Relaxed point defects in ZnCa2Se3Ba6O18 (P-3m1)

Each is one defect in a periodic cell, named by the atoms that it adds and removes. Nearby atoms may have rearranged, and its site needn't be the most stable one. Unless it was free, the lattice is the bulk crystal's, which may come from another functional.

Ba in place of one O atom (Ba19Ca6O53Se9Zn3, charge +3, atomic moments summing to 0.9 μB), loosely relaxed in r2SCAN:
90
Lattice="8.6144 4.9735 0 0 9.9471 0 0 0 14.1075" pbc="T T T"
Ba 6.55 9.133 0.809
O 8.543 6.701 1.129
Ba 2.866 11.529 1.141
O 4.428 3.904 1.224
O 1.337 4.079 1.16
Ba 5.579 6.23 1.198
Ba 0.164 6.78 1.158
O 2.874 6.704 1.273
O 1.565 9.036 1.263
O 4.159 8.955 1.326
O 5.783 11.576 1.279
O 7.02 13.904 1.256
Se 5.742 13.173 2.345
Se 0.154 3.204 2.407
Se 2.89 8.243 2.368
O 7.249 7.567 3.23
O 8.579 9.734 3.297
O 4.464 12.426 3.341
O 1.315 2.48 3.398
O 5.718 4.699 3.378
O 1.594 7.516 3.379
O 4.151 7.486 3.393
O 2.872 9.715 3.399
O 7.004 12.43 3.356
Ba 2.887 4.952 3.519
Ba 8.603 14.839 3.492
Ba 5.637 9.964 3.802
Ca 0.002 6.601 4.721
Ca 5.747 6.595 4.722
Ca 2.887 11.559 4.764
Ba 2.855 8.246 5.919
Ba 5.752 13.262 5.924
Ba 0.004 3.292 5.951
O 2.874 3.48 6.004
O 1.598 5.688 6
O 4.155 5.687 6.014
O 7.346 5.7 5.999
O 5.75 8.451 6.045
O 1.276 10.669 6.006
O 7.025 10.667 6.042
O 8.613 13.429 6.002
O 4.47 10.672 6.062
Se 2.876 4.956 7.058
Se 0.005 9.934 7.054
Se 5.756 9.929 7.109
O 0.004 1.467 8.102
O 1.593 4.227 8.095
O 4.149 4.215 8.112
O 2.872 6.435 8.106
O 1.279 9.194 8.099
O 4.484 9.196 8.136
O 7.036 9.197 8.127
O 5.761 11.406 8.137
O 7.34 14.17 8.101
Ba 0.016 6.634 8.232
Ba 5.749 6.612 8.223
Ba 2.874 11.602 8.228
Ca 0.016 3.328 9.391
Ca 2.876 8.295 9.416
Ca 5.756 13.254 9.411
Ba 2.895 5.011 10.594
Ba 5.763 9.918 10.558
Ba 0.032 9.955 10.581
O 1.647 2.464 10.707
O 5.763 5.214 10.718
O 7.048 7.403 10.743
O 2.864 10.179 10.695
O 0.004 5.192 10.779
O 1.271 7.409 10.76
O 4.486 7.406 10.752
O 4.222 12.33 10.818
O 7.304 12.335 10.865
Se 2.872 1.675 11.736
Se 0.047 6.669 11.795
Se 5.767 6.7 11.756
O 1.539 0.918 12.785
Ba 0.198 3.238 12.787
Ba 5.807 3.742 12.844
O 5.762 8.11 12.842
O 4.033 10.714 12.837
O 2.932 3.143 12.872
O 1.324 5.894 12.859
O 4.395 5.889 12.857
O 7.082 5.931 12.863
O 0.001 8.165 12.9
Ba 2.899 8.258 12.989
O 7.384 10.762 12.977
Zn 5.635 11.212 13.493
Zn 2.802 4.937 14.074
Zn 0.116 9.996 14.066

Ca in place of one O atom (Ba18Ca7O53Se9Zn3, charge +2), loosely relaxed in r2SCAN:
90
Lattice="8.6144 4.9735 0 0 9.9471 0 0 0 14.1075" pbc="T T T"
Ca 6.662 9.405 0.247
Zn 4.503 10.693 0.482
O 1.457 4.332 1.014
O 8.453 6.528 1.009
Ba 5.702 6.37 1.132
Ba 0.21 6.789 1.131
Ba 2.358 1.934 1.197
O 4.502 3.866 1.224
O 1.76 9.091 1.233
O 2.971 6.845 1.31
O 4.51 8.994 1.292
O 5.973 11.51 1.306
O 7.053 13.911 1.307
Se 2.922 8.307 2.37
Se 5.759 13.209 2.366
Se 8.473 8.377 2.506
O 2.927 9.821 3.325
O 4.451 12.449 3.327
O 1.151 2.652 3.393
O 5.691 4.754 3.364
O 1.606 7.617 3.372
O 4.158 7.591 3.431
O 7.192 7.613 3.383
O 8.495 9.865 3.387
O 6.999 12.514 3.435
Ba 2.875 5.013 3.454
Ba 8.58 14.898 3.463
Ba 5.66 9.999 3.714
Ca 2.865 1.664 4.737
Ca 5.712 6.606 4.756
Ca 0.009 6.676 4.756
Ba 5.748 3.324 5.926
Ba 2.869 8.285 5.929
O 1.278 0.741 5.991
O 2.87 3.5 5.989
O 1.598 5.708 6.008
O 4.147 5.701 6.016
O 7.344 5.712 6.009
Ba 8.608 8.294 5.984
O 0.009 8.481 6.018
O 5.752 8.469 6.054
O 4.463 10.688 6.053
O 7.028 10.681 6.055
Se 2.879 4.965 7.055
Se 0.013 9.947 7.058
Se 5.757 9.939 7.113
O 0.014 1.475 8.097
O 1.602 4.226 8.095
O 4.162 4.214 8.093
O 2.883 6.438 8.11
O 1.304 9.21 8.096
O 4.488 9.201 8.144
O 7.04 9.2 8.141
O 5.761 11.408 8.143
O 7.354 14.18 8.111
Ba 2.892 11.593 8.231
Ba 0.028 6.63 8.254
Ba 5.757 6.609 8.251
Ca 0.021 3.303 9.405
Ca 2.908 8.273 9.428
Ca 5.775 13.238 9.425
Ba 2.935 4.968 10.591
Ba 0.04 9.896 10.597
Ba 5.811 9.91 10.646
O 1.637 2.372 10.709
O 0.073 5.146 10.748
O 5.731 5.123 10.733
O 7.062 7.309 10.749
O 1.298 7.393 10.733
O 2.93 10.116 10.726
O 4.19 12.303 10.727
O 4.516 7.356 10.812
O 7.374 12.302 10.812
Se 2.915 11.58 11.736
Se 0.084 6.614 11.788
Se 5.794 6.564 11.786
O 2.932 3.101 12.825
Ba 0.222 3.183 12.767
O 7.05 5.758 12.8
O 1.411 5.932 12.801
O 1.652 10.83 12.821
O 4.273 10.795 12.767
O 4.422 5.788 12.903
O 5.872 8.015 12.902
O 0.067 8.19 12.9
Ba 2.94 8.26 12.949
O 7.478 10.793 12.905
Ba 5.806 13.215 12.94
Zn 2.879 4.984 13.982
Zn 8.57 14.89 14.005

Ca in place of one O atom (Ba18Ca7O53Se9Zn3, charge +4), loosely relaxed in r2SCAN:
90
Lattice="8.6144 4.9735 0 0 9.9471 0 0 0 14.1075" pbc="T T T"
Ca 6.376 9.691 1.007
Ba 0.186 6.849 1.112
O 4.412 4.055 1.246
Ba 5.675 6.431 1.166
O 8.528 6.942 1.207
O 1.582 9.134 1.225
Ba 2.942 11.583 1.15
O 1.294 4.047 1.289
O 2.913 6.808 1.268
O 5.78 11.757 1.347
O 7.078 14.014 1.278
O 4.247 9.042 1.363
Se 0.134 3.231 2.381
Se 2.915 8.301 2.366
Se 5.769 13.244 2.371
O 8.111 9.807 2.747
O 7.31 7.6 3.237
O 4.461 2.59 3.391
O 5.742 4.789 3.374
O 1.596 7.556 3.351
O 4.148 7.564 3.424
O 2.842 9.779 3.389
O 7.03 12.535 3.413
O 1.262 2.725 3.519
Ba 2.97 5.012 3.507
Ba 0 9.892 3.521
Ba 5.561 10.006 3.803
Ca 0.005 6.625 4.686
Ca 5.769 6.622 4.713
Ca 2.867 1.667 4.762
Ba 5.76 3.343 5.921
Ba 2.847 8.254 5.921
Ba 0.011 3.275 6.008
O 2.881 3.485 6.037
O 1.589 5.678 5.988
O 4.161 5.7 6.022
O 7.349 5.701 6.023
O 0.012 8.45 6.017
O 5.751 8.461 6.01
O 1.282 10.675 6.027
O 4.462 10.685 6.044
O 7.038 10.654 5.985
Se 5.762 9.932 7.032
Se 2.883 4.959 7.069
Se 0.014 9.929 7.076
O 0.005 1.463 8.126
O 1.597 4.233 8.121
O 4.159 4.228 8.134
O 2.874 6.444 8.107
O 1.294 9.196 8.125
O 4.485 9.188 8.085
O 7.059 9.185 8.07
O 5.785 11.417 8.071
O 7.353 14.162 8.125
Ba 0.048 6.636 8.209
Ba 5.753 6.58 8.222
Ba 2.87 11.602 8.237
Ca 0.038 3.288 9.43
Ca 2.888 8.269 9.442
Ca 5.763 13.261 9.444
Ba 5.802 9.922 10.175
Ba 2.917 4.965 10.629
Ba 0.024 9.917 10.622
O 1.627 2.375 10.733
O 5.774 5.168 10.769
O 1.278 7.333 10.75
O 7.054 7.389 10.838
O 2.928 10.106 10.799
O 8.603 10.089 10.828
O 4.193 12.295 10.794
O 4.543 7.447 10.873
O 7.301 12.229 10.864
Se 0.061 6.607 11.793
Se 5.796 6.59 11.819
Se 2.87 11.601 11.771
Zn 5.624 9.954 12.755
O 1.546 0.897 12.858
O 2.875 3.181 12.852
Ba 0.131 3.26 12.882
O 7.096 5.834 12.906
O 1.347 5.863 12.889
O 4.473 5.866 12.886
O 0.017 8.112 12.854
Ba 2.887 8.257 13.014
O 4.092 10.901 12.962
Ba 5.773 13.26 13.02
O 5.872 8.131 13.101
O 7.319 10.712 13.115
Zn 0.067 9.91 14.017
Zn 2.942 4.893 14.066

Zn in place of one O atom (Ba18Ca6O53Se9Zn4, charge +2), relaxed in r2SCAN:
90
Lattice="8.6144 4.9735 0 0 9.9471 0 0 0 14.1075" pbc="T T T"
Zn 0.001 0.001 0.052
Zn 5.517 10.096 0.125
O 1.676 4.327 1.017
Ba 2.764 1.713 1.117
Ba 5.753 6.596 1.128
O 8.539 6.596 1.065
O 4.465 4.092 1.279
O 7.038 4.133 1.305
O 2.88 6.904 1.322
O 1.617 9.138 1.273
O 4.318 9.097 1.268
O 5.756 11.795 1.365
Ba 8.568 12.05 1.451
Se 5.695 3.365 2.381
Se 2.903 8.358 2.36
Se 8.536 8.342 2.46
O 2.896 9.854 3.344
O 1.222 2.655 3.35
O 4.411 2.657 3.404
O 5.702 4.855 3.376
O 4.159 7.642 3.404
O 7.238 7.63 3.37
O 1.605 7.668 3.437
O 8.535 9.877 3.368
Ba 2.854 5.055 3.456
Ba 8.582 5.057 3.506
O 6.975 12.616 3.47
Ba 5.666 10.039 3.593
Ca 2.849 1.7 4.725
Ca 5.687 6.65 4.739
Ca 8.599 11.655 4.766
Ba 5.706 3.348 5.904
Ba 2.853 8.312 5.895
O 1.249 0.759 6.001
O 2.819 3.508 6.018
O 1.555 5.716 6.023
O 4.109 5.712 6.015
O 7.311 5.723 6.02
Ba 8.581 8.315 5.951
O 5.734 8.485 6.033
O 4.446 10.694 6.025
O 7.006 10.696 6.032
O 8.593 13.466 6.028
Se 2.839 4.973 7.061
Se 8.597 4.983 7.059
Se 5.732 9.95 7.081
O 1.553 4.239 8.12
O 4.116 4.22 8.104
O 7.323 4.229 8.122
O 2.84 6.437 8.106
O 8.594 6.45 8.106
O 1.27 9.218 8.099
O 4.469 9.209 8.123
O 7.017 9.213 8.126
O 5.736 11.411 8.12
Ba 5.711 6.6 8.226
Ba 2.86 11.587 8.229
Ba 8.594 11.597 8.175
Ca 2.905 8.274 9.376
Ca 8.588 8.269 9.399
Ca 5.705 13.211 9.401
Ba 8.597 14.876 10.541
Ba 2.868 4.869 10.602
O 1.243 7.403 10.622
O 1.575 2.275 10.687
O 5.649 5.049 10.722
O 4.395 7.249 10.75
O 6.958 7.231 10.666
Ba 5.726 9.85 10.691
O 2.917 10.054 10.74
O 4.147 12.268 10.741
O 8.552 10.111 10.866
O 7.267 12.228 10.855
Se 5.673 6.499 11.748
Se 0.104 6.704 11.661
Se 2.879 11.52 11.76
O 1.344 5.966 12.735
Ba 8.504 7.743 12.73
O 2.8 3.046 12.803
O 6.975 5.664 12.778
O 5.725 7.926 12.811
O 1.572 10.683 12.804
O 4.35 5.722 12.85
O 4.203 10.794 12.858
O 8.553 12.995 12.854
Ba 2.926 8.277 13.016
Ba 5.744 13.183 13.003
O 7.255 10.31 13.519
Zn 3.149 4.901 14.086
Zn 0.365 4.967 14.057

Zn in place of one O atom (Ba18Ca6O53Se9Zn4, charge +4), loosely relaxed in r2SCAN:
90
Lattice="8.6144 4.9735 0 0 9.9471 0 0 0 14.1075" pbc="T T T"
Zn 7.383 9.696 0.179
Zn 5.065 10.146 0.175
O 0.412 4.243 1.068
Ba 5.659 6.565 1.142
Ba 2.746 1.714 1.163
O 4.263 4.063 1.164
O 6.941 4.078 1.229
Ba 0.125 6.963 1.228
O 5.815 11.638 1.212
O 2.83 6.825 1.305
O 8.542 6.818 1.314
O 1.492 9.168 1.264
O 4.1 9.043 1.385
Se 5.707 3.319 2.322
Se 2.843 8.309 2.409
Se 8.596 8.193 2.465
O 7.183 7.619 3.237
O 4.411 2.562 3.273
O 1.335 2.65 3.306
O 5.656 4.781 3.325
O 6.973 12.541 3.347
O 1.541 7.583 3.4
O 4.1 7.572 3.43
O 8.493 9.693 3.379
O 2.787 9.78 3.414
Ba 2.891 5.033 3.539
Ba 8.571 14.878 3.548
Ba 5.652 9.99 3.618
Ca 5.709 6.617 4.728
Ca 8.589 11.579 4.737
Ca 2.883 11.589 4.756
Ba 2.858 8.277 5.929
Ba 5.747 13.249 5.909
O 1.269 0.736 6.004
Ba 0.005 3.313 5.974
O 2.873 3.487 5.996
O 1.6 5.695 6.016
O 4.152 5.689 6.002
O 7.337 5.704 5.996
O 5.768 8.449 6.019
O 0.002 8.457 6
O 4.482 10.662 6.022
O 7.032 10.661 6.033
Se 2.888 4.948 7.057
Se 0.008 9.925 7.052
Se 5.764 9.915 7.082
O 0.001 1.447 8.109
O 1.609 4.207 8.104
O 4.172 4.2 8.093
O 2.902 6.417 8.118
O 1.299 9.183 8.102
O 4.499 9.169 8.117
O 7.046 9.174 8.123
O 5.766 11.371 8.124
O 7.347 14.159 8.092
Ba 0.038 6.609 8.223
Ba 5.766 6.595 8.167
Ba 2.902 11.566 8.208
Ca 0.022 3.295 9.373
Ca 2.937 8.263 9.403
Ca 5.791 13.169 9.375
Ba 2.894 4.915 10.537
Ba 0.094 9.841 10.539
O 1.649 2.327 10.672
O 5.773 5.053 10.68
Ba 5.829 9.931 10.689
O 4.187 12.318 10.741
O 0.098 5.112 10.821
O 1.412 7.31 10.801
O 7.043 7.316 10.811
O 2.929 10.089 10.752
O 7.462 12.31 10.773
O 4.594 7.403 10.893
Se 5.807 6.411 11.68
Se 2.92 11.573 11.724
Se 0.128 6.618 11.801
Ba 0.193 3.051 12.714
O 2.874 3.16 12.835
O 4.545 5.898 12.844
O 7.058 5.864 12.842
O 1.592 10.791 12.845
O 4.18 10.875 12.791
O 0.128 8.19 12.86
O 7.441 10.961 12.878
O 1.423 5.838 12.974
Ba 2.892 8.255 12.986
Ba 5.795 13.196 12.969
O 6.038 8.638 13.561
Zn 3.006 4.968 13.9
Zn 0.127 9.879 14.016

Zn in place of one O atom (Ba18Ca6O53Se9Zn4, charge -2), loosely relaxed in r2SCAN:
90
Lattice="8.6144 4.9735 0 0 9.9471 0 0 0 14.1075" pbc="T T T"
Ba 0.273 6.874 1.04
Zn 7.04 9.735 0.984
Ba 2.812 1.745 1.136
Ba 5.793 6.548 1.12
O 8.6 6.512 1.074
O 1.576 4.235 1.165
O 4.488 4.039 1.255
O 3.002 6.865 1.285
O 1.717 9.091 1.292
O 4.313 9.115 1.33
O 7.065 13.978 1.339
O 5.796 11.721 1.398
Se 2.956 8.328 2.345
Se 5.779 13.245 2.361
Se 0.018 3.378 2.462
Ba 0.022 0.051 3.39
O 4.469 2.607 3.434
O 5.747 4.809 3.397
Ba 2.901 4.976 3.382
O 1.648 7.583 3.379
O 4.203 7.596 3.413
O 2.938 9.792 3.416
O 1.321 2.565 3.491
O 0.054 4.843 3.484
O 7.312 7.584 3.466
O 7.037 12.558 3.47
Ba 5.702 9.998 3.618
Ca 5.742 6.625 4.706
Ca 0.027 6.677 4.689
Ca 2.892 11.613 4.726
Ba 0.008 3.32 5.885
Ba 5.745 3.333 5.865
Ba 2.874 8.29 5.87
O 2.869 3.506 6.016
O 1.594 5.721 6.013
O 4.146 5.721 6.019
O 7.339 5.704 6.01
O 0.008 8.471 6.022
O 5.738 8.466 6.044
O 1.282 10.679 6.02
O 7.025 10.688 6.035
O 4.459 10.68 6.053
Se 2.864 4.975 7.053
Se 5.745 9.941 7.082
Se 8.613 14.916 7.056
O 1.58 4.233 8.096
O 4.141 4.237 8.091
O 2.862 6.449 8.099
O 8.605 6.441 8.094
O 1.273 9.204 8.105
O 4.471 9.198 8.128
O 7.021 9.205 8.119
O 5.74 11.408 8.116
O 7.33 14.177 8.094
Ba 5.729 6.61 8.248
Ba 2.86 11.596 8.237
Ba 8.603 11.6 8.207
Ca 5.716 3.307 9.402
Ca 8.594 8.24 9.403
Ca 2.868 8.281 9.399
Ba 5.753 9.918 10.644
O 7.277 12.291 10.635
O 1.571 2.376 10.673
Ba 2.878 4.933 10.661
O 5.719 5.122 10.693
O 4.401 7.304 10.724
O 1.242 7.358 10.663
O 6.957 7.365 10.703
O 2.866 10.107 10.69
O 8.611 10.054 10.681
O 4.121 12.31 10.654
Ba 8.575 14.893 10.695
Se 2.851 1.656 11.724
Se 0.006 6.561 11.658
Se 5.7 6.57 11.771
O 2.89 3.139 12.757
O 4.437 5.77 12.83
O 7.001 5.883 12.776
O 5.651 8.043 12.82
O 1.608 10.868 12.77
O 4.164 10.909 12.754
O 1.56 5.796 12.874
Ba 2.712 8.187 12.922
Ba 0.107 3.27 12.99
O 0.024 8.476 13.024
Ba 5.848 13.159 13.042
O 6.95 10.459 13.272
Zn 5.183 9.721 13.786
Zn 2.906 4.941 14.043
Zn 8.613 5.037 14.067

Zn in place of one O atom (Ba18Ca6O53Se9Zn4, charge +3, atomic moments summing to 0.9 μB), loosely relaxed in r2SCAN:
90
Lattice="8.6144 4.9735 0 0 9.9471 0 0 0 14.1075" pbc="T T T"
Zn 0.347 4.961 0.022
Zn 8.606 5.05 0.06
Zn 5.507 10.08 0.096
Ba 2.841 1.705 1.125
O 1.652 4.253 1.074
Ba 5.673 6.616 1.115
O 8.541 6.832 1.172
O 4.475 4.126 1.263
O 7.099 4.222 1.271
O 2.832 6.943 1.31
O 4.294 9.12 1.257
O 1.576 9.206 1.262
O 5.771 11.852 1.337
Ba 8.565 12.114 1.402
Se 5.695 3.39 2.38
Se 2.882 8.377 2.366
Se 8.592 8.241 2.451
O 8.535 9.862 3.228
O 7.242 7.629 3.329
O 2.902 9.865 3.34
O 1.247 2.626 3.381
O 4.418 2.666 3.385
O 5.708 4.87 3.366
O 4.149 7.645 3.384
O 1.587 7.689 3.431
O 6.985 12.635 3.443
Ba 2.866 5.067 3.459
Ba 8.586 5.018 3.573
Ba 5.675 10.041 3.575
Ca 2.876 1.688 4.745
Ca 5.687 6.653 4.74
Ca 8.599 11.639 4.746
Ba 5.713 3.34 5.917
Ba 2.857 8.305 5.907
O 1.255 0.746 6.008
O 2.828 3.5 6.018
O 1.555 5.699 5.997
O 4.113 5.703 6.006
O 7.313 5.716 6.016
Ba 8.589 8.296 5.967
O 5.739 8.474 6.028
O 4.458 10.682 6.02
O 7.017 10.678 6.012
O 8.594 13.453 6.02
Se 2.841 4.967 7.054
Se 8.597 4.972 7.065
Se 5.738 9.941 7.073
O 1.554 4.235 8.113
O 4.119 4.221 8.106
O 2.836 6.436 8.09
O 8.594 6.44 8.105
O 1.265 9.206 8.105
O 4.471 9.207 8.121
O 7.019 9.208 8.12
O 5.742 11.407 8.108
O 7.319 14.169 8.12
Ba 5.713 6.593 8.223
Ba 2.859 11.58 8.23
Ba 8.592 11.592 8.167
Ca 2.902 8.269 9.376
Ca 8.588 8.257 9.38
Ca 5.71 13.203 9.405
Ba 2.877 4.869 10.589
O 1.267 7.35 10.63
Ba 8.594 14.86 10.566
O 1.575 2.275 10.697
O 6.952 7.224 10.669
Ba 5.709 9.848 10.675
O 5.674 5.032 10.771
O 4.394 7.236 10.756
O 2.883 10.045 10.783
O 7.274 12.189 10.846
O 4.14 12.262 10.762
O 8.549 10.071 10.873
Se 0.112 6.663 11.656
Se 5.672 6.504 11.759
Se 2.866 11.528 11.772
Ba 8.499 7.816 12.661
O 2.785 3.064 12.818
O 7.027 5.693 12.837
O 1.334 5.896 12.764
O 5.722 7.939 12.811
O 8.565 12.941 12.834
O 4.36 5.736 12.878
O 1.508 10.701 12.859
O 4.165 10.806 12.881
Ba 2.893 8.268 13.013
Ba 5.771 13.192 12.997
O 7.252 10.303 13.553
Zn 3.121 4.813 14.033

Zn in place of one O atom (Ba18Ca6O53Se9Zn4, charge -1, atomic moments summing to 0.7 μB), loosely relaxed in r2SCAN:
90
Lattice="8.6144 4.9735 0 0 9.9471 0 0 0 14.1075" pbc="T T T"
Ba 0.321 6.879 1.036
Ba 2.846 1.71 1.128
Ba 5.794 6.522 1.123
O 8.602 6.535 1.086
Zn 6.889 9.962 1.106
O 1.513 4.205 1.197
O 4.488 4.009 1.255
O 3.032 6.862 1.289
O 1.783 9.089 1.27
O 4.428 9.104 1.335
O 7.058 13.951 1.34
O 5.806 11.692 1.411
Se 2.991 8.33 2.349
Se 0.007 3.402 2.405
Se 5.781 13.241 2.385
Ba 0.012 0.05 3.391
O 1.278 2.605 3.387
O 4.465 2.606 3.435
O 5.739 4.806 3.39
O 0.026 4.87 3.422
Ba 2.902 4.992 3.41
O 1.664 7.604 3.358
O 4.212 7.598 3.429
O 7.31 7.599 3.44
O 2.954 9.802 3.402
O 7.026 12.559 3.487
Ba 5.671 9.993 3.724
Ca 2.855 1.687 4.707
Ca 5.755 6.619 4.71
Ca 0.035 6.682 4.679
Ba 0.002 3.322 5.889
Ba 5.744 3.348 5.882
Ba 2.861 8.282 5.882
O 1.277 0.738 6
O 2.857 3.507 6.001
O 1.586 5.719 6.003
O 4.142 5.72 6.013
O 7.338 5.704 6.007
O 0.01 8.471 6.016
O 5.732 8.471 6.049
O 7.017 10.69 6.035
O 4.445 10.687 6.053
Se 2.859 4.976 7.047
Se 0 9.943 7.049
Se 5.74 9.945 7.094
O 1.574 4.234 8.088
O 4.136 4.232 8.08
O 2.856 6.448 8.094
O 8.607 6.443 8.08
O 1.281 9.21 8.095
O 4.466 9.201 8.13
O 7.018 9.206 8.118
O 5.735 11.411 8.118
O 7.336 14.176 8.094
Ba 2.85 1.656 8.235
Ba 5.727 6.604 8.248
Ba 8.602 11.6 8.192
Ca 5.714 3.309 9.399
Ca 8.595 8.237 9.4
Ca 2.869 8.276 9.4
Ba 5.732 9.901 10.602
O 1.562 2.375 10.693
Ba 2.887 4.927 10.661
O 5.728 5.113 10.695
O 1.239 7.347 10.669
O 4.411 7.299 10.731
O 6.962 7.352 10.701
O 2.868 10.105 10.697
O 8.6 10.053 10.691
O 4.115 12.316 10.66
O 7.27 12.279 10.655
Ba 8.585 14.898 10.683
Se 0.002 6.567 11.639
Se 2.851 1.656 11.727
Se 5.711 6.554 11.767
O 2.89 3.139 12.774
O 4.457 5.762 12.833
O 7.021 5.866 12.775
O 5.697 8.022 12.821
O 1.622 10.863 12.787
O 4.188 10.925 12.751
O 1.579 5.776 12.909
Ba 2.717 8.164 12.892
Ba 0.076 3.289 12.995
O 0.033 8.479 13.038
Ba 5.843 13.173 13.032
O 6.961 10.403 13.367
Zn 5.162 9.655 13.71
Zn 0.018 0.094 14.045
Zn 2.898 4.887 14.047

Zn in place of one Se atom (Ba18Ca6O54Se8Zn4, charge -4), loosely relaxed in r2SCAN:
90
Lattice="8.6144 4.9735 0 0 9.9471 0 0 0 14.1075" pbc="T T T"
Zn 2.98 5.037 0.059
Zn -0.001 9.822 0.059
Zn 5.636 10.009 0.064
O 1.56 4.217 0.987
O 8.613 6.489 0.987
O 7.059 9.186 0.992
Ba 2.762 1.724 1.178
Ba 0.005 6.504 1.177
Ba 5.854 6.693 1.178
O 4.461 4.07 1.269
O 2.888 6.802 1.27
O 1.577 9.026 1.27
O 4.157 9.048 1.273
O 5.733 11.771 1.272
O 7.043 13.993 1.271
Se 2.872 8.29 2.33
Zn 8.612 8.289 2.309
Se 5.745 13.263 2.33
O 1.451 2.478 3.446
O 5.723 4.774 3.384
Ba 2.737 4.896 3.369
O 0.001 4.991 3.448
Ba 8.613 5.131 3.372
O 4.125 7.544 3.386
O 7.163 7.45 3.45
O 1.598 7.58 3.384
O 2.891 9.75 3.385
Ba 5.876 9.869 3.375
O 4.49 12.517 3.385
O 7.017 12.55 3.385
Ca 5.687 6.598 4.688
Ca 0.001 6.697 4.687
Ca 2.926 11.574 4.687
Ba 8.613 8.287 5.625
Ba 5.745 3.317 5.839
Ba 2.873 8.289 5.838
O 2.88 3.492 6.053
O 1.59 5.725 6.056
O 4.138 5.706 6.063
O 7.323 5.707 6.057
O 0 8.483 6.065
O 5.732 8.465 6.053
O 1.288 10.679 6.054
O 4.473 10.681 6.067
O 7.021 10.698 6.052
Se -0.001 0.013 7.08
Se 2.859 4.967 7.079
Se 5.755 9.941 7.079
O 0.002 1.479 8.134
O 1.59 4.233 8.133
O 4.145 4.23 8.138
O 7.336 4.241 8.142
O 2.865 6.447 8.141
O 1.282 9.215 8.138
O 4.471 9.205 8.141
O 7.027 9.206 8.13
O 5.751 11.421 8.14
Ba 2.87 1.659 8.239
Ba 5.744 6.632 8.236
Ba 8.612 11.605 8.237
Ca 0 3.315 9.431
Ca 5.743 3.315 9.424
Ca 2.872 8.29 9.424
Ba 0.002 0.027 10.677
O 1.629 2.374 10.702
Ba 2.849 4.957 10.678
O 5.68 5.138 10.722
O 0 5.199 10.701
O 4.419 7.325 10.725
O 6.984 7.347 10.702
O 1.26 7.432 10.72
Ba 5.767 9.933 10.679
O 2.932 10.111 10.725
O 4.194 12.297 10.724
O 7.35 12.404 10.725
Se 5.709 6.61 11.776
Se 0 6.671 11.775
Se 2.903 11.586 11.775
O 2.934 3.104 12.794
O 6.966 5.85 12.79
O 1.288 5.963 12.788
O 5.683 8.075 12.794
O 1.651 10.827 12.794
O 7.333 10.934 12.794
O 4.334 5.815 12.859
O 0.002 8.259 12.859
O 4.282 10.791 12.861
Ba 5.741 3.314 13.021
Ba 2.873 8.289 13.022
Ba 0.003 3.315 13.1

Zn in place of one Se atom (Ba18Ca6O54Se8Zn4, charge -3, atomic moments summing to 0.9 μB), loosely relaxed in r2SCAN:
90
Lattice="8.6144 4.9735 0 0 9.9471 0 0 0 14.1075" pbc="T T T"
Zn 2.938 5.014 0.057
Zn 5.65 10 0.053
Zn 8.613 14.834 0.054
O 1.513 4.195 1.034
O 8.607 6.524 1.03
O 7.055 9.186 1.021
Ba 5.828 6.689 1.138
Ba 8.603 11.5 1.147
Ba 2.774 1.711 1.169
O 4.456 4.088 1.266
O 2.886 6.787 1.257
O 1.564 9.015 1.268
O 4.146 9.044 1.266
O 5.722 11.783 1.27
O 7.045 14.001 1.258
Zn 0.019 3.31 2.262
Se 5.749 3.33 2.322
Se 2.87 8.274 2.321
Ba 0.021 0.12 3.383
O 4.489 2.593 3.384
O 5.746 4.8 3.374
Ba 2.763 4.894 3.384
O 1.596 7.545 3.375
O 4.14 7.537 3.375
O 7.219 7.515 3.429
O 2.878 9.733 3.383
Ba 5.82 9.91 3.377
O 8.572 9.901 3.44
O 7.02 12.548 3.377
O 1.421 2.481 3.468
Ca 5.7 6.613 4.696
Ca 2.922 11.572 4.693
Ca 8.607 11.655 4.695
Ba 0.023 3.308 5.714
Ba 2.878 8.286 5.85
Ba 5.751 13.264 5.852
O 2.889 3.493 6.046
O 1.595 5.717 6.038
O 4.15 5.709 6.046
O 7.333 5.712 6.039
O 5.742 8.463 6.042
O 7.028 10.695 6.046
O 0.004 8.476 6.05
O 1.294 10.674 6.052
O 4.479 10.679 6.057
Se 0.003 0.008 7.076
Se 2.868 4.97 7.073
Se 5.759 9.939 7.075
O 0.003 1.48 8.124
O 1.592 4.233 8.121
O 4.152 4.235 8.13
O 7.335 4.241 8.129
O 2.868 6.45 8.126
O 1.28 9.21 8.133
O 4.474 9.202 8.132
O 7.031 9.205 8.125
O 5.753 11.42 8.134
Ba 0 6.63 8.244
Ba 5.747 6.632 8.243
Ba 2.874 11.604 8.246
Ca 0.003 3.315 9.436
Ca 2.874 8.29 9.427
Ca 5.744 13.261 9.427
Ba 0.002 0.022 10.679
O 1.624 2.379 10.716
Ba 2.854 4.96 10.68
O 5.69 5.138 10.727
O 0.003 5.193 10.708
O 4.424 7.328 10.727
O 6.989 7.348 10.708
O 1.266 7.423 10.729
Ba 5.765 9.935 10.68
O 2.922 10.116 10.738
O 4.186 12.306 10.737
O 7.352 12.398 10.729
Se 5.712 6.611 11.775
Se 0.002 6.666 11.777
Se 2.896 11.592 11.787
O 2.921 3.117 12.813
O 1.292 5.948 12.802
O 6.978 5.853 12.799
O 5.688 8.08 12.798
O 1.635 10.833 12.813
O 7.332 10.925 12.8
O 4.343 5.82 12.868
O 0.003 8.248 12.868
O 4.27 10.799 12.871
Ba 5.739 3.317 13.008
Ba 2.869 8.288 13.008
Ba 8.603 8.292 13.076
